Relaxed crystal structures

Dy2Ir3Al (R-3m), relaxed in r2SCAN:
{"group": "R-3m", "cell": {"a": 5.567, "c": 11.865}, "sites": [["Dy", "6c", 0, 0, 0.3725], ["Ir", "9d", 0.5, 0, 0.5], ["Al", "3a", 0, 0, 0]]}

Nb6GaAl (Pm-3), relaxed in r2SCAN:
{"group": "Pm-3", "cell": {"a": 5.171}, "sites": [["Al", "1a", 0, 0, 0], ["Ga", "1b", 0.5, 0.5, 0.5], ["Nb", "6f", 0.247, 0, 0.5]]}

Ti4Nb3Al (Im-3m), relaxed in r2SCAN:
{"group": "Im-3m", "cell": {"a": 6.52}, "sites": [["Al", "2a", 0, 0, 0], ["Nb", "6b", 0, 0.5, 0.5], ["Ti", "8c", 0.25, 0.25, 0.25]]}

Ta2Nb4PtAl (Pmmm), relaxed in r2SCAN:
{"group": "Pmmm", "cell": {"a": 5.126, "b": 5.163, "c": 5.226}, "sites": [["Al", "1a", 0, 0, 0], ["Pt", "1h", 0.5, 0.5, 0.5], ["Nb", "2j", 0.249, 0, 0.5], ["Nb", "2o", 0.5, 0.2547, 0], ["Ta", "2r", 0, 0.5, 0.2514]]}

TiNb6Al (R-3m), relaxed in PBEsol:
{"group": "R-3m", "cell": {"a": 9.275, "c": 5.515}, "sites": [["Al", "3a", 0, 0, 0], ["Ti", "3b", 0, 0, 0.5], ["Nb", "9d", 0.5, 0, 0.5], ["Nb", "9e", 0.5, 0, 0]]}

Mo3Re4Al (Im-3m), relaxed in PBEsol:
{"group": "Im-3m", "cell": {"a": 6.176}, "sites": [["Al", "2a", 0, 0, 0], ["Mo", "6b", 0, 0.5, 0.5], ["Re", "8c", 0.25, 0.25, 0.25]]}

Nb6AlSb (Pm-3), relaxed in PBEsol:
{"group": "Pm-3", "cell": {"a": 5.194}, "sites": [["Al", "1a", 0, 0, 0], ["Sb", "1b", 0.5, 0.5, 0.5], ["Nb", "6f", 0.2453, 0, 0.5]]}

Ta6PtAl (Pm-3), relaxed in r2SCAN:
{"group": "Pm-3", "cell": {"a": 5.166}, "sites": [["Al", "1a", 0, 0, 0], ["Pt", "1b", 0.5, 0.5, 0.5], ["Ta", "6f", 0.2508, 0, 0.5]]}

Nb6AlSn (Pm-3), relaxed in PBEsol:
{"group": "Pm-3", "cell": {"a": 5.202}, "sites": [["Al", "1a", 0, 0, 0], ["Sn", "1b", 0.5, 0.5, 0.5], ["Nb", "6f", 0.2418, 0, 0.5]]}

TaNb6Al (R-3m), relaxed in r2SCAN:
{"group": "R-3m", "cell": {"a": 9.321, "c": 5.665}, "sites": [["Al", "3a", 0, 0, 0], ["Ta", "3b", 0, 0, 0.5], ["Nb", "9d", 0.5, 0, 0.5], ["Nb", "9e", 0.5, 0, 0]]}

Ta6AlSn (Pm-3), relaxed in PBEsol:
{"group": "Pm-3", "cell": {"a": 5.209}, "sites": [["Al", "1a", 0, 0, 0], ["Sn", "1b", 0.5, 0.5, 0.5], ["Ta", "6f", 0.2461, 0, 0.5]]}

Nb6RhAl (Pm-3), relaxed in r2SCAN:
{"group": "Pm-3", "cell": {"a": 5.161}, "sites": [["Al", "1a", 0, 0, 0], ["Rh", "1b", 0.5, 0.5, 0.5], ["Nb", "6f", 0.2532, 0, 0.5]]}

TaNb6Al (Pmm2), relaxed in r2SCAN:
{"group": "Pmm2", "cell": {"a": 5.213, "b": 5.204, "c": 5.276}, "sites": [["Al", "1a", 0, 0, 0], ["Nb", "1d", 0.5, 0.5, 0.5018], ["Nb", "2e", 0.2513, 0, 0.4992], ["Nb", "2h", 0.5, 0.2537, 0.0024], ["Ta", "1b", 0, 0.5, 0.2509], ["Nb", "1b", 0, 0.5, 0.7483]]}

TaNb6Al (I4/mmm), relaxed in r2SCAN:
{"group": "I4/mmm", "cell": {"a": 6.566, "c": 6.591}, "sites": [["Al", "2a", 0, 0, 0], ["Ta", "2b", 0, 0, 0.5], ["Nb", "4c", 0, 0.5, 0], ["Nb", "8f", 0.25, 0.25, 0.25]]}
